Relaxed structures from a DFT study of these cases:
- an O vacancy with added 2 H near the interface of amorphous HfO2 on amorphous InGaZnO4
- an O vacancy near the interface of amorphous HfO2 on amorphous InGaZnO4

They can include metastable forms and reference structures, such as a clean host or a free molecule. Learned potentials proposed many of the starting structures, and made any amorphous part.

A periodic cell (Ga20H2Hf40In20O159Zn20, charge +2), relaxed in r2SCAN:
261
Lattice="11 0 0 0 11 0 0 0 26.3517" pbc="T T T"
O 7.829 1.048 0.05
O 6.029 8.409 0.126
In 1.71 9.324 0.23
O 5.162 0.085 0.45
O 4.362 5.707 0.442
Ga 0.867 4.341 0.723
O 3.42 8.272 0.672
In 9.487 2.185 0.861
O 10.383 5.612 0.891
Zn 5.23 2.02 0.986
O 0.21 7.974 1.125
O 7.628 9.786 1.54
Zn 6.974 7.524 1.612
O 7.177 5.452 1.691
In 4.84 9.571 1.818
In 1.891 1.056 1.904
In 9.7 9.578 1.866
O 0.751 10.305 1.86
O 0.771 2.855 1.989
O 1.834 5.364 2.017
Zn 7.262 0.604 2.073
O 3.668 2.171 2.207
Ga 8.994 5.528 2.232
In 3.628 6.605 2.2
O 6.627 2.439 2.326
O 8.786 7.47 2.313
Ga 0.653 6.789 2.485
O 9.255 0.891 2.639
O 9.237 3.686 2.62
O 5.338 7.752 2.797
O 3.22 10.462 2.833
Zn 2.968 3.789 2.929
Zn 6.172 4.214 2.859
O 1.997 7.828 3.161
O 5.857 10.871 3.409
O 4.524 4.904 3.498
Ga 1.65 9.627 3.58
Zn 4.245 0.96 3.713
O 10.458 5.948 3.653
Zn 8.178 2.454 3.8
In 0.122 3.873 3.769
O 10.333 9.308 3.938
O 1.266 0.617 4.099
O 7.646 5.987 4.532
In 9.119 7.617 4.521
In 10.232 0.397 4.581
O 2.006 3.975 4.631
In 5.776 7.129 4.739
Ga 6.857 10.357 4.836
O 6.828 3.226 5.018
O 3.678 6.778 5.04
O 7.271 8.62 5.002
O 8.213 0.632 5.221
O 10.218 2.645 5.159
O 3.784 1.761 5.419
O 2.128 9.445 5.457
In 3.643 4.762 5.621
Ga 7.28 4.778 5.862
Zn 5.52 2.113 6.031
In 2.082 0.61 6.089
Ga 3.04 8.02 6.174
O 6.026 0.071 6.344
O 5.637 5.504 6.378
O 9.96 7.542 6.466
O 0.033 10.783 6.5
Zn 0.416 8.84 6.743
O 4.798 8.449 6.766
Ga 10.691 3.071 6.884
Ga 7.844 0.943 7.063
O 8.396 4.891 7.331
O 0.15 4.781 7.376
Ga 9.821 6.095 7.539
O 1.861 7.498 7.468
Ga 4.946 10.123 7.497
O 1.071 1.962 7.589
O 9.293 2.142 7.731
O 6.561 2.221 7.686
O 3.208 4.451 7.727
Zn 5.698 6.962 7.699
O 3.238 10.79 7.772
O 8.6 10.594 8.065
Zn 1.735 5.719 8.166
In 10.517 0.439 8.463
O 7.357 7.254 8.648
Zn 2.332 2.779 8.721
In 7.889 3.454 8.846
O 0.684 9.579 8.827
O 5.879 10.359 9.047
In 7.729 9.181 9.233
O 4.712 6.434 9.29
O 10.497 6.652 9.269
Ga 2.46 10.029 9.284
Zn 5.651 1.359 9.359
Ga 4.333 4.576 9.366
O 4.114 2.689 9.494
Ga 0.049 8.307 10.01
O 3.764 8.917 9.989
O 6.243 4.429 10.125
O 7.386 1.888 10.204
O 9.401 3.966 10.161
O 2.574 5.531 10.193
O 2.072 0.322 10.483
O 10.161 0.923 10.505
In 6.513 6.618 10.527
Ga 3.342 7.209 10.616
O 9.432 8.986 10.57
O 1.618 2.986 10.671
Ga 9.859 5.649 10.703
Ga 5.099 9.863 11.035
O 1.502 7.991 11.141
O 6.669 8.78 11.079
O 5.101 0.708 11.194
In 3.341 1.759 11.431
In 10.652 2.85 11.398
In 8.295 0.664 11.55
O 8.378 6.354 11.498
Zn 6.538 3.106 11.571
Zn 0.639 0.068 11.701
Ga 2.024 4.538 11.725
O 0.147 5.021 11.852
O 4.762 6.716 11.939
O 3.83 3.873 12.016
In 8.853 8.467 12.565
O 4.475 9.428 12.737
O 10.993 9.697 12.843
O 7.305 2.011 12.924
Ga 4.761 5.141 12.897
O 10.811 1.524 13.009
H 6.366 4.616 13.012
Ga 1.071 8.151 13.016
O 8.268 10.437 13.163
O 2.637 0.936 13.251
O 10.481 7.176 13.303
Zn 8.171 5.752 13.404
O 2.12 6.46 13.388
Zn 5.69 8.172 13.439
O 1.476 3.796 13.478
O 7.411 7.464 13.736
O 9.435 4.538 14.021
Zn 3.424 10.272 14.042
Hf 0.296 5.45 14.099
Zn 10.058 10.909 14.086
Hf 1.385 2.018 14.375
O 1.989 8.678 14.627
O 4.466 5.36 14.696
Hf 7.179 1.278 14.796
O 5.287 2.301 15.132
Hf 3.098 6.941 15.21
O 4.805 8.074 15.243
O 0.66 0.215 15.489
O 8.932 0.668 15.527
H 7.307 6.639 15.473
O 7.645 3.111 15.585
Hf 5.865 4.166 15.626
O 10.929 2.876 15.7
O 5.982 10.902 15.735
O 2.715 2.45 15.865
O 1.748 5.462 15.876
O 7.242 5.751 15.891
O 10.307 6.023 15.888
O 3.349 10.562 15.96
Hf 9.257 4.327 16.168
Hf 4.356 1.199 16.581
Hf 1.452 9.613 16.569
O 7.599 8.417 16.738
Hf 5.786 9.082 16.726
Hf 10.357 1.219 16.863
O 2.471 7.757 17.055
O 10.858 8.289 17.107
Hf 1.793 3.444 17.401
O 5.354 4.317 17.442
Hf 0.639 6.428 17.454
O 10.884 4.291 17.628
O 8.299 4.667 17.916
O 5.16 7.427 17.909
O 5.728 1.488 18.032
O 10.332 10.57 17.955
Hf 9.041 8.832 18.112
O 0.936 1.831 18.254
O 9.225 2.057 18.289
O 3.353 2.343 18.314
Hf 6.691 6.079 18.27
O 2.232 10.251 18.25
O 5.02 9.944 18.487
O 2.118 5.178 18.565
O 7.884 10.424 18.709
Hf 3.527 8.478 19.01
O 8.072 7.25 19.11
Hf 5.12 3.188 19.222
Hf 9.747 3.879 19.299
O 10.555 6.095 19.272
O 1.614 7.765 19.62
Hf 9.479 0.494 19.714
Hf 2.45 0.804 19.658
Hf 6.214 0.237 19.787
O 5.774 5.252 19.781
O 9.921 8.803 20.017
O 6.765 2.479 20.167
O 4.45 1.261 20.358
Hf 1.353 5.765 20.386
O 0.398 0.197 20.541
O 8.53 4.863 20.512
O 0.415 4.002 20.642
O 4.203 7.585 20.648
O 2.908 9.929 20.564
O 9.578 2.301 20.77
O 4.059 3.82 20.828
Hf 9.225 6.783 20.876
O 8 0.245 21.047
Hf 0.727 9.117 21.011
O 2.173 1.974 21.334
O 5.905 9.9 21.421
Hf 4.622 5.702 21.647
Hf 7.501 3.53 21.73
O 0.136 7.017 21.725
O 7.824 7.827 21.842
Hf 0.303 2.257 21.88
O 2.502 5.932 22.002
Hf 4.05 2.319 22.328
O 6.472 5.175 22.321
Hf 4.111 9.209 22.259
Hf 7.827 9.771 22.432
O 2.022 8.694 22.568
O 10.01 9.551 22.552
O 3.966 0.205 22.823
O 6.095 2.416 22.849
O 8.942 5.66 22.851
O 5.034 7.379 23.083
O 4.102 4.285 23.233
O 8.646 2.909 23.277
O 0.546 0.825 23.43
O 0.362 3.417 23.501
Hf 1.494 6.973 23.471
Hf 7.231 6.702 23.552
O 8.473 0.088 24.035
O 7.208 8.735 24.132
O 3.197 2.093 24.271
Hf 9.648 4.437 24.354
Hf 10.359 10.411 24.369
O 6.081 0.286 24.535
O 3.911 9.258 24.498
Hf 7.232 2.003 24.584
O 0.063 6.026 24.599
O 2.92 6.356 24.714
Hf 4.084 0.233 24.86
O 5.867 5.845 24.889
O 0.586 8.626 24.878
Hf 1.159 2.061 24.995
Hf 3.981 4.354 25.2
O 8.47 6.313 25.269
Hf 4.559 7.426 25.321
O 8.214 3.589 25.643
O 5.533 3.034 25.693
Hf 7.245 10.028 25.794
O 10.752 0.805 25.906
O 10.727 3.355 25.919
Hf 10.133 7.274 25.881
O 9.274 9.238 25.906
O 2.241 3.681 26.005
O 2.349 0.392 26.109
Zn 6.878 4.88 26.234

A periodic cell (Ga20H2Hf40In20O159Zn20), relaxed in r2SCAN:
261
Lattice="11 0 0 0 11 0 0 0 26.3517" pbc="T T T"
O 7.877 1.04 0.03
O 6.058 8.39 0.095
In 1.733 9.304 0.234
O 5.181 0.073 0.44
O 4.37 5.697 0.424
Ga 0.857 4.335 0.717
O 3.448 8.255 0.66
O 10.353 5.576 0.844
In 9.524 2.164 0.895
Zn 5.239 2.015 0.993
O 0.24 7.939 1.108
O 7.623 9.787 1.518
Zn 6.982 7.499 1.596
O 7.181 5.432 1.685
In 4.853 9.564 1.816
O 0.749 10.288 1.828
In 1.88 1.042 1.907
In 9.7 9.576 1.854
O 0.745 2.836 1.967
O 1.835 5.363 1.983
Zn 7.277 0.599 2.072
O 3.661 2.153 2.179
Ga 8.997 5.517 2.223
In 3.652 6.583 2.214
O 6.656 2.428 2.299
O 8.807 7.472 2.256
Ga 0.678 6.784 2.488
O 9.277 0.842 2.622
O 9.237 3.667 2.628
O 5.363 7.749 2.778
O 3.211 10.444 2.804
Zn 2.972 3.768 2.916
Zn 6.214 4.195 2.922
O 2.016 7.831 3.139
O 4.521 4.889 3.446
O 5.85 10.865 3.387
O 10.462 5.943 3.62
Ga 1.633 9.621 3.577
Zn 4.229 0.933 3.702
Zn 8.186 2.442 3.836
In 0.12 3.858 3.78
O 10.362 9.295 3.911
O 1.251 0.61 4.076
O 7.673 6.004 4.476
In 9.136 7.619 4.499
In 10.221 0.379 4.592
O 2.007 3.997 4.594
In 5.793 7.184 4.749
Ga 6.851 10.385 4.829
O 6.784 3.284 4.959
O 3.679 6.788 4.98
O 7.305 8.656 4.965
O 8.189 0.686 5.193
O 10.219 2.625 5.167
O 3.754 1.743 5.378
O 2.113 9.446 5.438
In 3.682 4.763 5.581
Ga 7.294 4.815 5.83
Zn 5.457 2.17 6.027
In 2.057 0.626 6.089
Ga 3.029 8.012 6.134
O 6.01 0.087 6.331
O 5.669 5.581 6.322
O 9.959 7.555 6.443
O 0.012 10.77 6.499
O 4.793 8.457 6.719
Zn 0.418 8.838 6.762
Ga 10.672 3.07 6.906
Ga 7.792 0.976 7.06
O 0.121 4.794 7.342
O 8.381 4.912 7.315
O 1.861 7.498 7.45
Ga 9.802 6.117 7.529
Ga 4.932 10.127 7.475
O 1.033 1.947 7.624
O 3.271 4.501 7.648
O 9.241 2.166 7.729
O 6.494 2.259 7.658
Zn 5.637 6.961 7.708
O 3.214 10.769 7.742
Zn 1.752 5.659 8.026
O 8.539 10.601 8.042
In 10.45 0.441 8.463
O 7.297 7.255 8.661
In 7.829 3.497 8.833
O 0.661 9.599 8.871
Zn 2.145 2.342 9.091
O 5.811 10.356 9.065
In 7.672 9.184 9.246
Ga 4.205 4.547 9.319
O 4.626 6.442 9.288
O 10.432 6.682 9.257
Ga 2.454 10.02 9.267
Zn 5.576 1.361 9.354
O 4.007 2.661 9.575
Ga 10.997 8.325 10.041
O 7.332 1.893 10.134
O 3.707 8.922 10.065
O 9.316 3.977 10.219
O 6.129 4.414 10.184
O 2.563 5.42 10.239
O 2.151 0.464 10.349
O 10.157 0.979 10.519
In 6.427 6.579 10.51
Ga 3.261 7.164 10.594
O 9.365 8.983 10.605
Ga 9.823 5.668 10.677
O 1.482 2.893 10.907
O 1.464 7.908 11.118
O 6.605 8.715 11.128
Ga 5.059 9.843 11.092
O 5.155 0.693 11.266
In 8.228 0.554 11.398
Zn 6.545 3.046 11.549
O 8.315 6.334 11.504
Zn 0.705 0.238 11.623
In 3.422 1.763 11.581
In 10.459 2.897 11.592
Ga 1.936 4.493 11.781
O 0.088 5.092 11.886
O 4.684 6.708 11.971
O 3.717 3.824 12.206
In 8.649 8.377 12.54
O 0.159 9.789 12.692
O 4.432 9.448 12.812
O 7.379 2.005 12.9
Ga 4.676 5.153 12.92
Ga 1.043 8.193 12.991
O 10.747 1.523 13.128
O 8.171 10.399 13.094
H 6.267 4.603 13.174
O 2.583 0.917 13.299
Zn 8.079 5.597 13.319
O 10.403 7.297 13.339
O 2.054 6.546 13.428
Zn 5.6 8.114 13.455
O 1.341 3.839 13.586
O 7.294 7.317 13.798
Zn 10.088 10.745 13.947
O 9.412 4.493 14.034
Hf 0.228 5.554 14.112
Zn 3.326 10.242 14.12
Hf 1.349 2.025 14.44
Hf 7.249 1.032 14.68
O 4.34 5.384 14.744
O 1.883 8.751 14.692
O 5.484 2.282 15.151
H 7.311 6.391 15.256
Hf 2.993 7.05 15.259
O 4.756 8.086 15.29
O 0.557 0.273 15.505
O 8.815 10.973 15.452
Hf 5.693 4.204 15.571
O 8.208 2.483 15.743
O 7.272 5.498 15.721
O 5.939 10.826 15.725
O 2.758 2.48 15.889
O 10.968 2.788 15.871
O 1.676 5.57 15.857
O 10.235 6.014 15.9
O 3.259 10.637 16.031
Hf 9.25 4.258 16.177
Hf 4.401 1.193 16.583
Hf 9.908 1.159 16.593
Hf 1.302 9.727 16.678
Hf 5.788 9.02 16.77
O 7.511 8.118 16.883
O 2.396 7.827 17.109
O 10.794 8.27 17.123
O 5.326 4.315 17.412
Hf 0.598 6.418 17.444
Hf 1.725 3.342 17.484
O 10.856 4.326 17.637
O 10.416 10.622 17.824
O 8.261 4.641 17.895
O 5.09 7.408 17.935
O 5.789 1.479 18.04
Hf 9.031 8.799 18.125
Hf 6.734 6.128 18.25
O 9.262 2.006 18.304
O 3.413 2.279 18.296
O 2.192 10.28 18.335
O 5.034 9.946 18.487
O 2.086 5.131 18.564
O 7.916 10.426 18.571
O 0.957 1.98 18.652
Hf 3.503 8.503 19.024
Hf 5.167 3.185 19.213
O 8.099 7.234 19.201
Hf 9.788 3.797 19.302
O 10.557 6.125 19.295
Hf 9.632 0.442 19.659
Hf 2.496 0.839 19.706
O 5.805 5.284 19.746
O 1.625 7.771 19.666
Hf 6.282 0.25 19.758
O 9.955 8.966 19.96
O 6.81 2.492 20.178
O 4.519 1.276 20.378
Hf 1.362 5.77 20.378
O 8.554 4.799 20.481
O 0.48 0.181 20.612
O 2.962 9.927 20.599
O 0.373 4.053 20.718
O 4.225 7.593 20.652
O 9.644 2.234 20.768
O 4.11 3.825 20.811
O 8.081 0.18 20.937
Hf 9.245 6.68 20.916
Hf 0.75 9.128 21.047
O 2.228 2.008 21.39
O 5.96 9.91 21.419
Hf 4.644 5.716 21.623
O 0.138 7.028 21.738
Hf 7.534 3.537 21.755
Hf 0.341 2.257 21.892
O 7.897 7.814 21.854
O 2.52 5.93 21.988
Hf 4.097 2.328 22.338
O 6.492 5.186 22.297
Hf 4.157 9.216 22.257
Hf 7.885 9.768 22.395
O 2.061 8.686 22.588
O 10.067 9.542 22.551
O 4.005 0.213 22.829
O 8.942 5.595 22.82
O 6.139 2.424 22.862
O 5.071 7.372 23.076
O 4.129 4.289 23.221
O 8.699 2.882 23.275
O 0.58 0.817 23.438
O 0.396 3.409 23.52
Hf 1.513 6.966 23.467
Hf 7.24 6.707 23.557
O 8.504 0.089 23.997
O 7.232 8.749 24.101
O 3.245 2.107 24.291
Hf 9.667 4.426 24.371
Hf 10.385 10.407 24.375
O 6.108 0.298 24.54
O 3.952 9.253 24.493
Hf 7.283 1.994 24.588
O 0.075 6.021 24.587
O 2.938 6.34 24.697
Hf 4.11 0.228 24.866
O 5.888 5.836 24.883
O 0.604 8.617 24.876
Hf 1.183 2.047 25.002
Hf 3.98 4.341 25.189
O 8.491 6.328 25.22
Hf 4.577 7.41 25.322
O 8.211 3.606 25.62
O 5.551 3.049 25.709
Hf 7.257 10.02 25.78
O 10.779 0.786 25.905
O 10.726 3.322 25.911
Hf 10.145 7.268 25.877
O 9.289 9.236 25.893
O 2.236 3.684 25.996
O 2.368 0.378 26.093
Zn 6.819 4.817 26.259

A periodic cell (Ga20H2Hf40In20O159Zn20), relaxed in r2SCAN:
261
Lattice="11 0 0 0 11 0 0 0 26.3517" pbc="T T T"
O 7.883 1.033 0.018
O 6.066 8.389 0.087
In 1.742 9.304 0.226
O 5.2 0.075 0.417
O 4.383 5.699 0.417
Ga 0.874 4.357 0.689
O 3.453 8.252 0.65
O 10.361 5.583 0.83
In 9.522 2.176 0.864
Zn 5.247 2.016 0.973
O 0.234 7.946 1.104
O 7.63 9.78 1.513
Zn 6.985 7.495 1.589
O 7.186 5.429 1.681
In 4.869 9.561 1.79
O 0.748 10.295 1.814
In 1.882 1.056 1.864
O 0.776 2.863 1.947
In 9.703 9.561 1.85
O 1.843 5.387 1.961
Zn 7.288 0.597 2.05
O 3.664 2.171 2.145
Ga 9.007 5.52 2.196
In 3.665 6.586 2.211
O 6.665 2.422 2.28
O 8.8 7.462 2.267
Ga 0.684 6.799 2.487
O 9.283 0.855 2.602
O 9.24 3.671 2.599
O 3.222 10.478 2.73
O 5.375 7.751 2.773
Zn 2.937 3.773 2.874
Zn 6.221 4.183 2.902
O 2.022 7.85 3.127
O 4.518 4.857 3.41
O 5.843 10.868 3.357
Ga 1.674 9.655 3.528
O 10.468 5.948 3.613
Zn 4.234 0.958 3.665
In 0.108 3.859 3.743
Zn 8.198 2.432 3.811
O 10.349 9.279 3.911
O 1.256 0.638 4.043
O 7.669 5.979 4.532
In 9.132 7.596 4.508
In 10.232 0.363 4.559
O 1.982 4.023 4.577
In 5.808 7.166 4.748
Ga 6.84 10.363 4.786
O 6.794 3.252 4.947
O 3.699 6.777 4.915
O 7.303 8.643 4.95
O 10.221 2.602 5.116
O 8.19 0.645 5.163
O 3.77 1.785 5.345
O 2.247 9.535 5.335
In 3.708 4.73 5.51
Ga 7.256 4.768 5.861
Zn 5.473 2.149 6.029
Ga 3.046 8.05 6.015
In 2.089 0.63 6.056
O 5.99 0.054 6.298
O 5.62 5.529 6.313
O 9.868 7.537 6.497
O 0.039 10.731 6.463
O 4.79 8.411 6.72
Ga 10.728 3.029 6.836
Zn 0.348 8.817 6.758
Ga 7.76 0.899 7.013
O 1.794 7.529 7.249
O 10.923 4.785 7.34
O 8.234 4.899 7.426
O 3.099 4.567 7.548
Ga 4.9 10.1 7.45
O 1.076 1.945 7.581
O 9.299 2.088 7.635
Zn 1.573 5.695 7.583
Ga 9.609 6.146 7.63
O 6.536 2.228 7.65
Zn 5.569 6.883 7.728
O 3.176 10.705 7.709
O 8.523 10.56 8.017
In 10.466 0.374 8.419
O 7.237 7.235 8.685
In 8.065 3.308 8.807
O 0.627 9.521 8.851
O 5.754 10.387 9.038
Zn 2.027 2.233 9.206
In 7.579 9.19 9.217
Ga 3.875 4.591 9.259
O 4.595 6.33 9.308
Ga 2.419 9.966 9.252
Zn 5.535 1.413 9.371
O 10.24 6.668 9.36
O 3.963 2.743 9.545
O 3.671 8.848 10.027
O 7.295 1.87 10.128
Ga 10.899 8.335 10.079
O 2.217 0.446 10.294
O 10.174 1.007 10.385
O 2.523 5.377 10.419
O 8.948 3.974 10.624
In 6.384 6.635 10.567
O 9.278 9.089 10.607
Ga 3.167 7.147 10.707
Ga 9.639 5.688 10.825
O 5.868 4.542 10.886
O 1.443 2.74 11.034
O 1.381 7.907 11.115
O 6.523 8.767 11.106
Ga 4.962 9.863 11.075
In 8.38 0.522 11.268
O 5.142 0.697 11.267
Zn 0.698 0.624 11.571
In 3.456 1.81 11.595
Zn 6.98 3.194 11.557
O 8.204 6.435 11.699
Ga 1.769 4.364 11.837
O 10.986 5.141 11.959
O 4.577 6.746 12.029
Ga 4.846 4.96 12.44
In 9.857 3.208 12.459
O 3.53 3.75 12.502
In 8.54 8.473 12.535
O 0.262 9.971 12.569
O 4.258 9.448 12.761
O 7.889 2.161 12.861
Ga 0.994 8.336 12.971
O 8.131 10.533 13.052
O 10.779 1.566 13.241
O 2.62 0.971 13.325
H 6.108 4.71 13.443
O 10.332 7.489 13.396
Zn 5.442 8.121 13.405
O 1.935 6.71 13.474
O 1.2 3.938 13.7
Zn 7.941 5.96 13.906
O 7.203 7.683 13.89
Zn 10.226 10.721 13.943
O 9.366 4.58 14.021
Zn 3.28 10.306 14.132
Hf 0.178 5.736 14.159
Hf 1.438 2.079 14.483
Hf 7.426 0.932 14.619
H 3.239 4.717 14.601
O 1.816 8.886 14.742
O 3.993 5.314 14.781
O 5.662 2.269 15.094
Hf 2.91 7.188 15.267
O 4.718 8.05 15.281
O 8.962 10.857 15.422
O 0.679 0.325 15.544
Hf 5.583 4.198 15.493
O 7.279 5.13 15.617
O 8.436 2.33 15.7
O 6.081 10.811 15.701
O 2.903 2.633 15.848
O 1.588 5.684 15.838
O 10.125 6.016 15.933
O 0.099 2.785 15.956
O 3.374 10.678 16.049
Hf 9.179 4.225 16.218
Hf 4.518 1.221 16.541
Hf 9.999 1.148 16.583
Hf 5.806 8.994 16.727
Hf 1.28 9.74 16.734
O 7.495 8.053 16.931
O 2.377 7.873 17.136
O 10.777 8.263 17.129
O 5.343 4.281 17.392
Hf 1.741 3.344 17.495
Hf 0.554 6.414 17.468
O 10.857 4.342 17.653
O 10.481 10.607 17.837
O 8.261 4.629 17.94
O 5.07 7.392 17.907
O 5.845 1.46 18.032
Hf 9.021 8.768 18.144
Hf 6.726 6.12 18.218
O 9.321 2.002 18.294
O 3.45 2.248 18.26
O 2.246 10.283 18.344
O 2.085 5.141 18.546
O 5.105 9.911 18.477
O 7.964 10.427 18.559
O 1.003 1.991 18.683
Hf 3.532 8.505 19.016
Hf 5.193 3.184 19.186
O 8.098 7.204 19.215
Hf 9.814 3.793 19.32
O 10.562 6.123 19.323
Hf 9.658 0.438 19.648
Hf 6.308 0.233 19.745
Hf 2.546 0.838 19.695
O 5.818 5.29 19.736
O 1.643 7.772 19.672
O 9.965 8.934 19.969
O 6.837 2.495 20.159
O 4.554 1.27 20.363
Hf 1.381 5.774 20.382
O 8.594 4.788 20.517
O 0.5 0.168 20.608
O 4.248 7.589 20.647
O 3 9.924 20.599
O 0.409 4.044 20.716
O 9.67 2.219 20.768
O 4.132 3.82 20.791
O 8.102 0.173 20.924
Hf 9.254 6.686 20.93
Hf 0.767 9.123 21.047
O 2.26 1.996 21.384
O 5.98 9.909 21.416
Hf 4.666 5.714 21.607
Hf 7.534 3.53 21.741
O 0.161 7.02 21.745
Hf 0.372 2.243 21.876
O 7.897 7.822 21.853
O 2.544 5.93 21.985
Hf 4.177 9.213 22.249
Hf 4.117 2.327 22.326
O 6.511 5.187 22.29
Hf 7.898 9.772 22.391
O 2.078 8.687 22.585
O 10.081 9.536 22.552
O 4.024 0.212 22.819
O 8.963 5.632 22.839
O 6.151 2.412 22.852
O 5.088 7.371 23.073
O 4.149 4.285 23.205
O 8.699 2.899 23.27
O 0.602 0.812 23.43
O 0.403 3.402 23.504
Hf 1.529 6.967 23.462
Hf 7.25 6.712 23.555
O 8.524 0.098 23.987
O 7.251 8.751 24.1
O 3.263 2.109 24.28
Hf 9.682 4.425 24.361
Hf 10.399 10.412 24.369
O 6.125 0.291 24.519
O 3.964 9.251 24.488
Hf 7.291 1.992 24.578
O 0.092 6.019 24.585
O 2.954 6.332 24.689
Hf 4.125 0.227 24.852
O 5.897 5.828 24.876
O 0.618 8.617 24.87
Hf 1.199 2.055 24.986
Hf 4.003 4.343 25.175
O 8.492 6.33 25.235
Hf 4.586 7.406 25.315
O 8.238 3.595 25.629
O 5.574 3.045 25.689
Hf 7.267 10.02 25.771
O 10.789 0.802 25.895
O 10.748 3.334 25.897
Hf 10.154 7.271 25.863
O 9.302 9.242 25.887
O 2.255 3.692 25.98
O 2.374 0.377 26.073
Zn 6.845 4.821 26.247
